Relaxed structures: Pm-3n Mo3Ge(110) on Fm-3m Al(110)

1 cell of Mo3Ge(110) on 3 of Al(110), with [001] along [1-1-2]; the film is strained by −1.2% and −1.2% in the plane and +1.1% along its normal. The learned potential PET-MAD placed the film on the substrate, for up to three pairs of terminations. DFT then relaxed up to 6 Å on each side of the interface, with the rest of the substrate held and the rest of the film rigid, and the same atoms of each slab alone.

The interface (27 Al, 8 Ge and 24 Mo atoms), relaxed in r2SCAN+rVV10:
59
Lattice="2.8127 3.9777 0 -5.6254 3.9777 0 0 0 40.32" pbc="T T F"
Al 0 0.001 7.425
Al -2.813 3.978 7.425
Al 0 3.978 7.425
Al -1.407 1.988 8.744
Al 1.405 1.988 8.744
Al -1.407 5.965 8.744
Al -5.624 3.976 10.216
Al -2.812 3.976 10.216
Al 0.001 3.976 10.216
Al -1.405 1.987 11.586
Al -4.218 5.965 11.586
Al -1.405 5.965 11.586
Al 0 0 13.027
Al -2.813 3.978 13.027
Al 0 3.978 13.027
Al -1.412 1.981 14.428
Al -4.209 5.979 14.427
Al -1.405 5.968 14.45
Al -5.58 4.003 15.838
Al -2.808 3.979 15.794
Al -0.036 3.962 15.845
Al -1.406 1.895 17.2
Al 1.421 2.091 17.201
Al -1.405 5.972 17.308
Al -2.792 3.969 18.456
Al -0.182 3.911 18.784
Al -5.393 4.074 18.764
Mo -1.516 1.775 19.857
Mo -4.023 6.202 19.852
Mo -1.349 5.988 20.832
Mo -2.749 4.001 21.003
Mo 0.011 0.543 21.551
Mo 0.101 3.467 21.555
Ge -2.022 1.968 22.569
Ge -3.487 6.026 22.567
Mo -4.19 3.516 23.398
Mo -1.318 4.48 23.4
Mo 0.059 2.009 24.304
Mo 1.466 3.997 24.313
Mo -2.763 2.517 25.16
Mo -2.745 5.479 25.163
Ge -4.863 3.998 26.048
Ge -0.644 3.997 26.047
Mo -1.349 1.512 26.927
Mo 1.466 2.506 26.93
Mo -2.753 3.998 27.811
Mo -1.346 5.986 27.809
Mo 0.055 0.523 28.686
Mo 0.064 3.501 28.69
Ge -2.049 2.014 29.548
Ge -3.453 5.989 29.547
Mo -4.115 3.472 30.436
Mo -1.394 4.532 30.439
Mo 0.058 2.013 31.254
Mo 1.465 4.001 31.252
Mo -2.658 2.445 32.183
Mo -2.846 5.561 32.182
Ge -4.841 3.985 32.947
Ge -0.665 4.019 32.948

The strained slab of Pm-3n Mo3Ge(110) alone (8 Ge and 24 Mo atoms), relaxed in r2SCAN+rVV10:
32
Lattice="2.8127 3.9777 0 -5.6254 3.9777 0 0 0 25.92" pbc="T T F"
Mo -1.536 1.487 6.434
Mo 1.692 2.552 6.433
Mo -2.737 4.006 7.364
Mo -1.33 5.995 7.372
Mo 0.051 0.551 7.947
Mo 0.102 3.483 7.946
Ge -2.016 1.999 9.026
Ge -3.457 6.014 9.026
Mo -4.173 3.542 9.838
Mo -1.3 4.471 9.838
Mo 0.077 2.017 10.729
Mo 1.483 4.006 10.739
Mo -2.753 2.522 11.607
Mo -2.719 5.491 11.608
Ge -4.845 4.006 12.489
Ge -0.626 4.005 12.489
Mo -1.331 1.521 13.368
Mo 1.483 2.514 13.371
Mo -2.735 4.006 14.252
Mo -1.328 5.995 14.251
Mo 0.073 0.531 15.128
Mo 0.082 3.509 15.131
Ge -2.032 2.023 15.989
Ge -3.435 5.997 15.988
Mo -4.097 3.48 16.877
Mo -1.376 4.54 16.881
Mo 0.076 2.022 17.696
Mo 1.483 4.01 17.693
Mo -2.64 2.453 18.624
Mo -2.829 5.569 18.624
Ge -4.823 3.993 19.388
Ge -0.648 4.027 19.389

The interface (27 Al, 8 Ge and 24 Mo atoms), relaxed in r2SCAN+rVV10:
59
Lattice="2.8127 3.9777 0 -5.6254 3.9777 0 0 0 40.32" pbc="T T F"
Al 0 0.001 7.122
Al -2.813 3.978 7.122
Al 0 3.978 7.122
Al -1.407 1.988 8.441
Al 1.405 1.988 8.441
Al -1.407 5.965 8.441
Al -5.624 3.976 9.914
Al -2.812 3.976 9.914
Al 0.001 3.976 9.914
Al -1.405 1.987 11.283
Al -4.218 5.965 11.283
Al -1.405 5.965 11.283
Al 0 0 12.724
Al -2.813 3.978 12.724
Al 0 3.978 12.724
Al 1.392 1.968 14.091
Al -1.408 5.993 14.081
Al -1.427 1.986 14.195
Al -2.77 4.013 15.531
Al 2.743 3.973 15.541
Al -0.023 3.95 15.577
Al 1.262 1.963 16.795
Al -1.265 5.998 16.753
Al -1.396 2.015 17.639
Al -2.855 4.462 18.396
Al -2.675 7.556 18.36
Ge 0.715 2.159 19.435
Al -0.661 5.915 19.382
Mo -1.424 3.522 20.242
Mo 1.493 4.535 20.198
Mo -4.189 4.018 21.083
Mo -2.775 6.01 21.126
Mo 0.028 2.543 22.001
Mo 0.049 5.499 21.981
Ge -2.074 4.012 22.841
Ge 2.146 4.03 22.845
Mo -4.179 5.511 23.738
Mo -1.37 6.507 23.727
Mo -1.369 2.03 24.616
Mo 0.038 4.02 24.61
Mo -2.775 4.516 25.492
Mo -2.773 7.498 25.496
Ge 0.743 2.029 26.375
Ge -0.663 6.006 26.375
Mo -1.369 3.522 27.254
Mo 1.446 4.515 27.257
Mo -4.184 4.024 28.128
Mo -2.783 6.008 28.13
Mo 0.051 2.52 29.028
Mo 0.039 5.512 28.997
Ge -2.089 4.036 29.843
Ge 2.146 4.024 29.832
Mo -1.421 6.543 30.756
Mo -4.167 5.503 30.895
Mo -1.398 2.029 31.524
Mo 0.033 4.05 31.529
Mo -2.852 7.549 32.372
Mo -2.591 4.381 32.453
Ge -0.704 6.031 33.275

The strained slab of Pm-3n Mo3Ge(110) alone (8 Ge and 24 Mo atoms), relaxed in r2SCAN+rVV10:
32
Lattice="2.8127 3.9777 0 -5.6254 3.9777 0 0 0 26.88" pbc="T T F"
Ge 0.65 2.058 6.525
Mo 1.587 4.378 7.313
Mo -1.468 3.555 7.373
Mo -4.241 4.048 8.272
Mo -2.856 6.007 8.276
Mo -0.009 5.508 8.853
Mo -0.075 2.571 9.04
Ge 2.071 4.037 9.946
Ge -2.113 4.011 9.959
Mo -4.238 5.515 10.828
Mo -1.38 6.477 10.784
Mo -1.413 2.017 11.689
Mo 0.001 4.016 11.689
Mo -2.803 4.5 12.557
Mo -2.801 7.483 12.56
Ge 0.715 2.014 13.44
Ge -0.692 5.99 13.439
Mo -1.397 3.506 14.319
Mo 1.417 4.499 14.322
Mo -4.213 4.008 15.193
Mo -2.812 5.992 15.194
Mo 0.023 2.504 16.093
Mo 0.011 5.496 16.062
Ge -2.118 4.02 16.908
Ge 2.117 4.008 16.897
Mo -1.45 6.527 17.821
Mo -4.196 5.487 17.96
Mo -1.427 2.013 18.589
Mo 0.005 4.034 18.594
Mo -2.881 7.533 19.437
Mo -2.619 4.365 19.518
Ge -0.733 6.015 20.34
